Relaxed structures from a DFT study of the Σ13 (510)[001] symmetric tilt grain boundary in rock-salt MgO

They can include metastable forms and reference structures, such as a clean host or a free molecule. Learned potentials proposed many of the starting structures, and made any amorphous part.

One form of the boundary (73 Mg and 73 O atoms), relaxed in r2SCAN:
146
Lattice="4.2038 0 0 0 10.7176 0 -2.1019 -2.0611 32.6213" pbc="T T T"
Mg 0 0 0
O 2.102 0 0
O 0 8.653 0.421
Mg 2.102 8.652 0.422
Mg 0 6.594 0.833
O 2.102 6.594 0.834
O 0 4.538 1.236
Mg 2.102 4.539 1.236
Mg 0 2.474 1.633
O 2.102 2.474 1.636
O 0 0.41 2.053
Mg 2.102 0.408 2.053
Mg 0 9.07 2.477
O 2.102 9.07 2.477
O 0 7.009 2.91
Mg 2.102 7.011 2.914
O 2.102 4.949 3.309
Mg 0 4.95 3.301
O 0 2.877 3.676
Mg 2.102 2.879 3.686
Mg 0 0.814 4.106
O 2.102 0.814 4.104
O 0 9.502 4.554
Mg 2.102 9.496 4.555
Mg 0 7.472 4.957
O 2.102 7.465 4.963
O 0 5.312 5.399
Mg 2.102 5.299 5.414
Mg 0 3.218 5.687
O 2.102 3.24 5.729
O 0 1.258 6.194
Mg 2.102 1.253 6.154
Mg 0 9.984 6.635
O 2.102 9.986 6.675
O 0 7.981 7.115
Mg 2.102 7.971 7.112
Mg 0 5.945 7.305
O 2.102 5.912 7.295
O 0 5.912 9.223
Mg 2.102 5.946 9.213
Mg 0 7.972 9.405
O 2.102 7.982 9.403
O 0 9.986 9.842
Mg 2.102 9.984 9.882
O 2.102 1.258 10.324
Mg 0 1.253 10.364
O 0 3.239 10.788
Mg 2.102 3.217 10.83
Mg 0 5.299 11.103
O 2.102 5.311 11.118
O 0 7.466 11.555
Mg 2.102 7.473 11.56
Mg 0 9.496 11.962
O 2.102 9.503 11.964
O 0 0.814 12.414
Mg 2.102 0.813 12.412
Mg 0 2.877 12.83
O 2.102 2.876 12.842
O 0 4.949 13.207
Mg 2.102 4.949 13.215
Mg 0 7.012 13.601
O 2.102 7.009 13.606
O 0 9.071 14.041
Mg 2.102 9.072 14.041
Mg 0 0.408 14.466
O 2.102 0.409 14.467
O 0 2.472 14.882
Mg 2.102 2.471 14.885
Mg 0 4.537 15.277
O 2.102 4.537 15.278
O 0 6.596 15.678
Mg 2.102 6.596 15.68
Mg 0 8.656 16.096
O 2.102 8.655 16.097
O 0 0.001 16.524
Mg 2.102 0.001 16.525
Mg 0 2.06 16.941
O 2.102 2.061 16.943
O 0 4.12 17.343
Mg 2.102 4.12 17.344
Mg 0 6.185 17.736
O 2.102 6.184 17.739
O 0 8.247 18.155
Mg 2.102 8.249 18.156
Mg 0 -0.416 18.58
O 2.102 -0.415 18.58
O 0 1.647 19.015
Mg 2.102 1.644 19.02
Mg 0 3.707 19.407
O 2.102 3.708 19.414
O 0 5.781 19.78
Mg 2.102 5.779 19.791
Mg 0 7.843 20.21
O 2.102 7.843 20.207
O 0 -0.846 20.657
Mg 2.102 -0.84 20.659
Mg 0 1.184 21.061
O 2.102 1.191 21.067
O 0 3.345 21.503
Mg 2.102 3.358 21.518
Mg 0 5.439 21.791
O 2.102 5.417 21.833
O 0 7.399 22.297
Mg 2.102 7.404 22.258
Mg 0 -1.328 22.739
O 2.102 -1.329 22.779
O 0 0.675 23.218
Mg 2.102 0.685 23.216
Mg 0 2.711 23.408
O 2.102 2.745 23.398
O 0 2.745 25.327
Mg 2.102 2.711 25.317
Mg 0 0.685 25.509
O 2.102 0.675 25.506
O 0 -1.329 25.946
Mg 2.102 -1.327 25.986
O 2.102 7.399 26.428
Mg 0 7.403 26.468
O 0 5.417 26.892
Mg 2.102 5.439 26.934
O 2.102 3.345 27.223
Mg 0 3.357 27.208
O 0 1.191 27.659
Mg 2.102 1.185 27.664
Mg 0 -0.839 28.066
O 2.102 -0.846 28.068
O 0 7.843 28.518
Mg 2.102 7.843 28.515
Mg 0 5.778 28.935
O 2.102 5.78 28.946
O 0 3.707 29.312
Mg 2.102 3.706 29.32
Mg 0 1.645 29.707
O 2.102 1.648 29.711
O 0 -0.413 30.144
Mg 2.102 -0.414 30.144
Mg 0 8.249 30.568
O 2.102 8.247 30.569
O 0 6.182 30.986
Mg 2.102 6.183 30.988
Mg 0 4.118 31.385
O 2.102 4.118 31.385
O 0 2.062 31.787
Mg 2.102 2.063 31.788
Mg 0 0.004 32.199
O 2.102 0.004 32.201

One form of the boundary (73 Mg and 73 O atoms), relaxed in r2SCAN:
146
Lattice="4.2038 0 0 0 10.7176 0 -2.1019 -0.4065 31.9131" pbc="T T T"
O 1.051 4.33 0.229
Mg 3.153 4.332 0.221
Mg 1.051 2.264 0.66
O 3.153 2.263 0.66
O 1.051 0.202 1.035
Mg 3.153 0.201 1.026
Mg 1.051 8.853 1.409
O 3.153 8.854 1.394
O 1.051 6.82 1.833
Mg 3.153 6.818 1.83
Mg 1.051 4.781 2.298
O 3.153 4.771 2.293
O 1.051 2.663 2.703
Mg 3.153 2.668 2.697
O 3.153 0.549 3.137
Mg 1.051 0.537 3.152
Mg 3.153 9.244 3.399
O 1.051 9.257 3.438
Mg 1.051 7.345 4.001
O 3.153 7.341 4.003
O 1.051 5.293 4.307
Mg 3.153 5.301 4.306
Mg 1.051 2.97 4.726
O 3.153 2.995 4.71
O 1.051 0.919 5.199
Mg 3.153 0.903 5.168
O 1.051 7.784 6.27
Mg 3.153 7.781 6.27
Mg 1.051 5.686 6.381
O 3.153 5.704 6.381
Mg 1.051 9.908 6.354
O 3.153 9.905 6.353
O 1.051 3.646 6.523
Mg 3.153 3.677 6.529
O 3.153 3.645 8.405
Mg 1.051 3.677 8.398
O 1.051 5.702 8.546
Mg 3.153 5.685 8.546
O 1.051 9.903 8.59
Mg 3.153 9.906 8.588
Mg 1.051 7.778 8.661
O 3.153 7.781 8.66
O 3.153 0.925 9.732
Mg 1.051 0.909 9.764
O 1.051 2.999 10.221
Mg 3.153 2.976 10.204
Mg 1.051 5.299 10.62
O 3.153 5.29 10.62
O 1.051 7.34 10.922
Mg 3.153 7.344 10.925
Mg 1.051 9.248 11.519
O 3.153 9.261 11.481
Mg 3.153 0.542 11.778
O 1.051 0.554 11.793
Mg 1.051 2.671 12.236
O 3.153 2.666 12.231
O 1.051 4.771 12.635
Mg 3.153 4.781 12.63
Mg 1.051 6.82 13.087
O 3.153 6.821 13.085
O 1.051 8.858 13.524
Mg 3.153 8.856 13.511
Mg 1.051 0.204 13.899
O 3.153 0.206 13.893
O 1.051 2.267 14.28
Mg 3.153 2.266 14.281
Mg 1.051 4.337 14.707
O 3.153 4.333 14.703
O 1.051 6.392 15.145
Mg 3.153 6.393 15.141
Mg 1.051 8.45 15.568
O 3.153 8.451 15.569
Mg -1.051 -0.203 15.957
O 1.051 -0.203 15.957
O -1.051 1.86 16.344
Mg 1.051 1.861 16.345
Mg -1.051 3.918 16.772
O 1.051 3.919 16.768
O -1.051 5.978 17.21
Mg 1.051 5.974 17.206
Mg -1.051 8.045 17.632
O 1.051 8.044 17.634
O -1.051 10.105 18.02
Mg 1.051 10.107 18.014
Mg -1.051 1.455 18.402
O 1.051 1.453 18.389
O -1.051 3.49 18.828
Mg 1.051 3.491 18.826
Mg -1.051 5.53 19.283
O 1.051 5.54 19.278
O -1.051 7.645 19.682
Mg 1.051 7.64 19.677
Mg -1.051 9.769 20.135
O 1.051 9.757 20.12
O -1.051 1.05 20.432
Mg 1.051 1.063 20.394
Mg -1.051 2.967 20.989
O 1.051 2.971 20.992
O -1.051 5.021 21.293
Mg 1.051 5.012 21.293
Mg -1.051 7.335 21.709
O 1.051 7.312 21.692
Mg 1.051 9.402 22.149
O -1.051 9.386 22.181
Mg -1.051 0.405 23.325
O 1.051 0.408 23.323
O -1.051 2.53 23.253
Mg 1.051 2.533 23.252
Mg -1.051 4.626 23.367
O 1.051 4.609 23.367
Mg 1.051 6.634 23.515
O -1.051 6.666 23.508
Mg -1.051 6.634 25.384
O 1.051 6.665 25.391
O -1.051 4.607 25.532
Mg 1.051 4.625 25.533
O -1.051 0.406 25.56
Mg 1.051 0.403 25.559
Mg -1.051 2.53 25.643
O 1.051 2.527 25.643
Mg -1.051 9.408 26.745
O 1.051 9.392 26.714
O -1.051 7.316 27.203
Mg 1.051 7.341 27.187
Mg -1.051 5.01 27.607
O 1.051 5.018 27.606
O -1.051 2.97 27.91
Mg 1.051 2.966 27.912
Mg -1.051 1.067 28.514
O 1.051 1.054 28.475
O -1.051 9.762 28.776
Mg 1.051 9.774 28.761
Mg -1.051 7.643 29.217
O 1.051 7.648 29.21
O -1.051 5.54 29.62
Mg 1.051 5.53 29.615
Mg -1.051 3.493 30.083
O 1.051 3.491 30.08
O -1.051 1.457 30.519
Mg 1.051 1.458 30.504
Mg -1.051 10.11 30.887
O 1.051 10.109 30.879
O -1.051 8.048 31.253
Mg 1.051 8.047 31.253
Mg -1.051 5.979 31.692
O 1.051 5.981 31.684

One form of the boundary (72 Mg and 72 O atoms), relaxed in r2SCAN:
144
Lattice="4.2038 0 0 0 10.7176 0 0 3.9331 31.339" pbc="T T T"
Mg 0 0 0
O 2.102 0 0
O 0 8.647 0.392
Mg 2.102 8.643 0.392
Mg 0 6.589 0.822
O 2.102 6.59 0.817
O 0 4.543 1.255
Mg 2.102 4.547 1.252
Mg 0 2.485 1.671
O 2.102 2.483 1.67
O 0 0.41 2.049
Mg 2.102 0.409 2.042
Mg 0 9.039 2.45
O 2.102 9.042 2.435
O 0 7.014 2.89
Mg 2.102 7.009 2.878
Mg 0 5.002 3.359
O 2.102 4.993 3.354
O 0 2.9 3.716
Mg 2.102 2.905 3.71
Mg 0 0.746 4.132
O 2.102 0.758 4.111
Mg 2.102 9.44 4.416
O 0 9.452 4.457
Mg 0 7.568 5.163
O 2.102 7.562 5.162
O 0 5.491 5.413
Mg 2.102 5.492 5.41
Mg 0 3.219 5.769
O 2.102 3.239 5.75
O 0 1.169 6.102
Mg 2.102 1.159 6.074
Mg 2.102 7.969 7.328
O 0 7.983 7.363
Mg 0 10.408 7.529
O 2.102 10.351 7.523
O 0 3.805 7.622
Mg 2.102 3.828 7.622
Mg 0 5.815 7.62
O 2.102 5.836 7.62
O 0 11.773 9.096
Mg 2.102 11.769 9.121
Mg 0 3.12 9.442
O 2.102 3.142 9.462
O 0 5.448 9.834
Mg 2.102 5.463 9.839
Mg 0 7.428 10.322
O 2.102 7.43 10.292
O 0 9.353 10.813
Mg 2.102 9.333 10.854
Mg 0 11.365 11.087
O 2.102 11.375 11.105
O 0 2.797 11.505
Mg 2.102 2.804 11.512
Mg 0 4.882 11.896
O 2.102 4.877 11.9
O 0 6.918 12.391
Mg 2.102 6.916 12.388
Mg 0 8.972 12.835
O 2.102 8.971 12.848
O 0 11.043 13.205
Mg 2.102 11.04 13.212
Mg 0 2.379 13.575
O 2.102 2.378 13.574
O 0 4.434 13.989
Mg 2.102 4.436 13.99
Mg 0 6.493 14.427
O 2.102 6.493 14.429
O 0 8.567 14.871
Mg 2.102 8.567 14.872
Mg 0 10.635 15.278
O 2.102 10.635 15.279
O 0 1.967 15.67
Mg 2.102 1.967 15.67
Mg 0 4.016 16.061
O 2.102 4.016 16.06
O 0 6.083 16.468
Mg 2.102 6.084 16.467
Mg 0 8.158 16.912
O 2.102 8.157 16.91
Mg 2.102 10.215 17.349
O 0 10.217 17.35
Mg 0 12.272 17.764
O 2.102 12.272 17.765
O 0 3.608 18.134
Mg 2.102 3.61 18.127
Mg 0 5.678 18.504
O 2.102 5.68 18.491
O 0 7.733 18.948
Mg 2.102 7.735 18.951
Mg 0 9.768 19.443
O 2.102 9.773 19.439
Mg 2.102 11.847 19.827
O 0 11.854 19.834
O 2.102 3.275 20.234
Mg 0 3.286 20.252
O 0 5.298 20.526
Mg 2.102 5.318 20.485
Mg 0 7.222 21.017
O 2.102 7.221 21.047
O 0 9.203 21.505
Mg 2.102 9.187 21.5
Mg 0 11.531 21.897
O 2.102 11.509 21.877
O 0 2.878 22.243
Mg 2.102 2.882 22.218
Mg 0 8.835 23.719
O 2.102 8.814 23.719
O 0 10.846 23.717
Mg 2.102 10.822 23.717
Mg 0 4.243 23.81
O 2.102 4.299 23.816
O 0 6.668 23.976
Mg 2.102 6.682 24.011
O 0 13.482 25.237
Mg 2.102 13.492 25.265
Mg 0 11.431 25.57
O 2.102 11.412 25.589
O 0 9.16 25.926
Mg 2.102 9.159 25.929
Mg 0 7.082 26.176
O 2.102 7.088 26.177
O 0 5.199 26.882
Mg 2.102 5.211 26.923
Mg 0 13.904 27.207
O 2.102 13.893 27.228
Mg 2.102 11.746 27.629
O 0 11.75 27.623
Mg 0 9.649 27.98
O 2.102 9.658 27.985
O 0 7.636 28.449
Mg 2.102 7.642 28.461
Mg 0 5.611 28.889
O 2.102 5.608 28.904
O 0 14.24 29.29
Mg 2.102 14.242 29.297
Mg 0 12.165 29.668
O 2.102 12.167 29.669
O 0 10.107 30.084
Mg 2.102 10.104 30.087
Mg 0 8.062 30.517
O 2.102 8.061 30.522
O 0 6.004 30.947
Mg 2.102 6.008 30.947

The boundary's supercell (146 Mg and 146 O atoms), relaxed in r2SCAN:
292
Lattice="8.4075 0 0 4.2038 10.7176 0 -2.1019 -2.0611 32.6213" pbc="T T T"
Mg 0 0 0
O 2.102 0 0
Mg 4.204 0 0
O 6.306 0 0
O 4.204 8.653 0.421
Mg 6.306 8.652 0.422
O 8.408 8.653 0.421
Mg 10.51 8.652 0.422
Mg 4.204 6.594 0.833
O 6.306 6.594 0.834
Mg 8.408 6.594 0.833
O 10.509 6.594 0.834
Mg 2.102 4.539 1.237
O 4.204 4.538 1.237
Mg 6.306 4.539 1.237
O 8.408 4.538 1.237
O 2.102 2.475 1.636
Mg 4.204 2.474 1.633
O 6.306 2.475 1.636
Mg 8.408 2.474 1.634
Mg 2.102 0.408 2.054
O 4.204 0.41 2.053
Mg 6.306 0.408 2.054
O 8.408 0.41 2.053
Mg 4.204 9.07 2.478
O 6.306 9.07 2.478
Mg 8.408 9.071 2.478
O 10.51 9.07 2.478
O 4.204 7.009 2.911
Mg 6.306 7.011 2.915
O 8.408 7.009 2.911
Mg 10.51 7.011 2.915
O 2.102 4.95 3.31
O 6.306 4.95 3.31
Mg 4.204 4.951 3.302
Mg 8.408 4.951 3.302
Mg 2.102 2.879 3.687
O 4.204 2.877 3.676
Mg 6.306 2.879 3.687
O 8.408 2.877 3.676
O 2.102 0.814 4.104
Mg 4.204 0.814 4.107
O 6.306 0.814 4.104
Mg 8.408 0.814 4.107
O 4.204 9.503 4.555
Mg 6.306 9.496 4.556
O 8.408 9.503 4.555
Mg 10.51 9.496 4.556
Mg 4.204 7.472 4.958
O 6.306 7.466 4.964
Mg 8.408 7.472 4.958
O 10.51 7.466 4.964
Mg 2.102 5.3 5.415
O 4.204 5.312 5.4
Mg 6.306 5.3 5.415
O 8.408 5.312 5.4
O 2.102 3.24 5.73
Mg 4.204 3.218 5.688
O 6.306 3.24 5.73
Mg 8.408 3.218 5.688
Mg 2.102 1.253 6.154
O 4.204 1.258 6.195
Mg 6.306 1.253 6.154
O 8.408 1.258 6.194
Mg 4.204 9.984 6.636
Mg 8.408 9.984 6.636
O 6.306 9.986 6.676
O 10.51 9.986 6.676
O 4.204 7.982 7.116
Mg 6.306 7.972 7.114
O 8.408 7.982 7.116
Mg 10.51 7.972 7.114
O 2.102 5.912 7.296
Mg 4.204 5.946 7.306
O 6.306 5.912 7.296
Mg 8.408 5.946 7.306
Mg 2.102 5.946 9.214
O 4.204 5.912 9.224
Mg 6.306 5.946 9.214
O 8.408 5.912 9.224
Mg 4.204 7.972 9.407
O 6.306 7.982 9.404
Mg 8.408 7.972 9.406
O 10.51 7.982 9.404
O 4.204 9.986 9.844
O 8.408 9.986 9.844
Mg 6.306 9.984 9.883
Mg 10.509 9.984 9.883
O 2.102 1.258 10.325
O 6.306 1.258 10.325
Mg 4.204 1.253 10.364
Mg 8.408 1.253 10.364
Mg 2.102 3.218 10.83
O 4.204 3.24 10.789
Mg 6.306 3.217 10.83
O 8.408 3.24 10.789
O 2.102 5.311 11.12
Mg 4.204 5.299 11.104
O 6.306 5.311 11.12
Mg 8.408 5.299 11.104
O 4.204 7.466 11.556
Mg 6.306 7.473 11.561
O 8.408 7.466 11.556
Mg 10.509 7.473 11.561
Mg 4.204 9.497 11.963
O 6.306 9.503 11.965
Mg 8.408 9.497 11.963
O 10.509 9.503 11.965
O 0 0.814 12.415
Mg 2.102 0.814 12.412
O 4.204 0.814 12.415
Mg 6.306 0.814 12.412
O 2.102 2.876 12.842
Mg 4.204 2.877 12.831
O 6.306 2.876 12.842
Mg 8.407 2.877 12.831
Mg 2.102 4.949 13.215
O 4.204 4.949 13.208
Mg 6.306 4.949 13.215
O 8.408 4.949 13.207
Mg 4.204 7.012 13.602
O 6.306 7.01 13.607
Mg 8.408 7.012 13.602
O 10.509 7.009 13.607
O 4.204 9.072 14.042
Mg 6.306 9.072 14.041
O 8.408 9.072 14.042
Mg 10.509 9.072 14.041
Mg 0 0.408 14.466
O 2.102 0.41 14.467
Mg 4.204 0.408 14.466
O 6.306 0.41 14.467
Mg 2.102 2.471 14.885
O 4.204 2.472 14.882
Mg 6.306 2.471 14.885
O 8.408 2.472 14.882
O 2.102 4.537 15.278
Mg 4.204 4.537 15.277
O 6.306 4.537 15.278
Mg 8.407 4.537 15.277
Mg 2.102 6.596 15.68
O 4.204 6.596 15.678
Mg 6.306 6.596 15.68
O 8.408 6.596 15.678
Mg 4.204 8.656 16.096
O 6.306 8.655 16.097
Mg 8.408 8.656 16.096
O 10.509 8.655 16.097
O 0 0.001 16.524
Mg 2.102 0.001 16.525
O 4.204 0.001 16.524
Mg 6.306 0.001 16.525
O 2.102 2.06 16.943
Mg 4.204 2.06 16.941
O 6.306 2.06 16.943
Mg 8.408 2.06 16.941
Mg 2.102 4.12 17.344
O 4.204 4.12 17.343
Mg 6.306 4.12 17.344
O 8.408 4.12 17.343
O 2.102 6.184 17.739
Mg 4.204 6.185 17.736
O 6.306 6.184 17.739
Mg 8.408 6.185 17.736
O 4.204 8.247 18.154
Mg 6.306 8.249 18.155
O 8.408 8.247 18.154
Mg 10.509 8.248 18.155
Mg 0 -0.416 18.58
O 2.102 -0.415 18.58
Mg 4.204 -0.416 18.58
O 6.306 -0.415 18.58
O 0 1.647 19.015
Mg 2.102 1.644 19.019
O 4.204 1.647 19.015
Mg 6.306 1.644 19.019
O 2.102 3.708 19.414
Mg 4.204 3.707 19.406
O 6.306 3.708 19.414
Mg 8.408 3.707 19.406
Mg 2.102 5.779 19.791
O 4.204 5.781 19.779
Mg 6.306 5.779 19.79
O 8.408 5.781 19.779
Mg 4.204 7.843 20.209
O 6.306 7.843 20.207
Mg 8.408 7.843 20.209
O 10.509 7.843 20.207
O 0 -0.847 20.656
Mg 2.102 -0.84 20.658
O 4.204 -0.846 20.656
Mg 6.306 -0.84 20.658
Mg 0 1.184 21.06
O 2.102 1.19 21.066
Mg 4.204 1.184 21.06
O 6.306 1.19 21.066
O 4.204 3.345 21.502
O 8.408 3.345 21.502
Mg 2.102 3.357 21.517
Mg 6.306 3.357 21.517
O 2.102 5.417 21.833
Mg 4.204 5.439 21.791
O 6.306 5.417 21.833
Mg 8.408 5.439 21.791
Mg 2.102 7.403 22.257
O 4.204 7.399 22.297
Mg 6.306 7.403 22.257
O 8.408 7.399 22.297
Mg 0 -1.328 22.738
Mg 4.204 -1.328 22.738
O 2.102 -1.329 22.777
O 6.306 -1.329 22.778
O 0 0.675 23.217
Mg 2.102 0.685 23.215
O 4.204 0.675 23.217
Mg 6.306 0.685 23.215
O 2.102 2.745 23.397
Mg 4.204 2.711 23.407
O 6.306 2.745 23.397
Mg 8.408 2.711 23.407
Mg 2.102 2.711 25.316
O 4.204 2.745 25.325
Mg 6.305 2.711 25.316
O 8.407 2.745 25.325
Mg 0 0.685 25.508
O 2.102 0.675 25.505
Mg 4.204 0.685 25.507
O 6.306 0.675 25.505
O 0 -1.329 25.945
O 4.204 -1.329 25.945
Mg 2.102 -1.328 25.986
Mg 6.305 -1.328 25.985
O 2.102 7.399 26.427
O 6.305 7.399 26.427
Mg 4.204 7.403 26.467
Mg 8.407 7.403 26.467
Mg 2.102 5.438 26.934
O 4.204 5.416 26.891
Mg 6.305 5.438 26.934
O 8.407 5.416 26.891
O 2.102 3.345 27.221
O 6.306 3.345 27.221
Mg 4.204 3.357 27.206
Mg 8.407 3.357 27.206
O 0 1.191 27.658
Mg 2.102 1.184 27.663
O 4.204 1.191 27.658
Mg 6.305 1.184 27.663
Mg 0 -0.839 28.065
O 2.102 -0.846 28.066
Mg 4.204 -0.839 28.065
O 6.306 -0.846 28.067
Mg 2.102 7.843 28.515
O 4.204 7.843 28.517
Mg 6.306 7.843 28.515
O 8.407 7.843 28.517
O 2.102 5.78 28.945
Mg 4.204 5.778 28.934
O 6.305 5.78 28.945
Mg 8.407 5.778 28.934
Mg 2.102 3.706 29.319
O 4.204 3.707 29.311
Mg 6.306 3.706 29.319
O 8.407 3.707 29.311
Mg 0 1.645 29.706
O 2.102 1.648 29.71
Mg 4.204 1.645 29.706
O 6.306 1.648 29.71
O 0 -0.414 30.144
Mg 2.102 -0.414 30.143
O 4.204 -0.414 30.144
Mg 6.306 -0.414 30.143
O 2.102 8.247 30.568
Mg 4.204 8.249 30.568
O 6.306 8.247 30.568
Mg 8.408 8.249 30.568
Mg 2.102 6.183 30.988
O 4.204 6.182 30.985
Mg 6.306 6.183 30.988
O 8.407 6.182 30.985
O 2.102 4.118 31.385
Mg 4.204 4.117 31.385
O 6.306 4.118 31.385
Mg 8.408 4.117 31.385
O 0 2.062 31.787
Mg 2.102 2.062 31.788
O 4.204 2.062 31.787
Mg 6.306 2.063 31.788
Mg 0 0.004 32.2
O 2.102 0.004 32.2
Mg 4.204 0.004 32.199
O 6.306 0.004 32.2
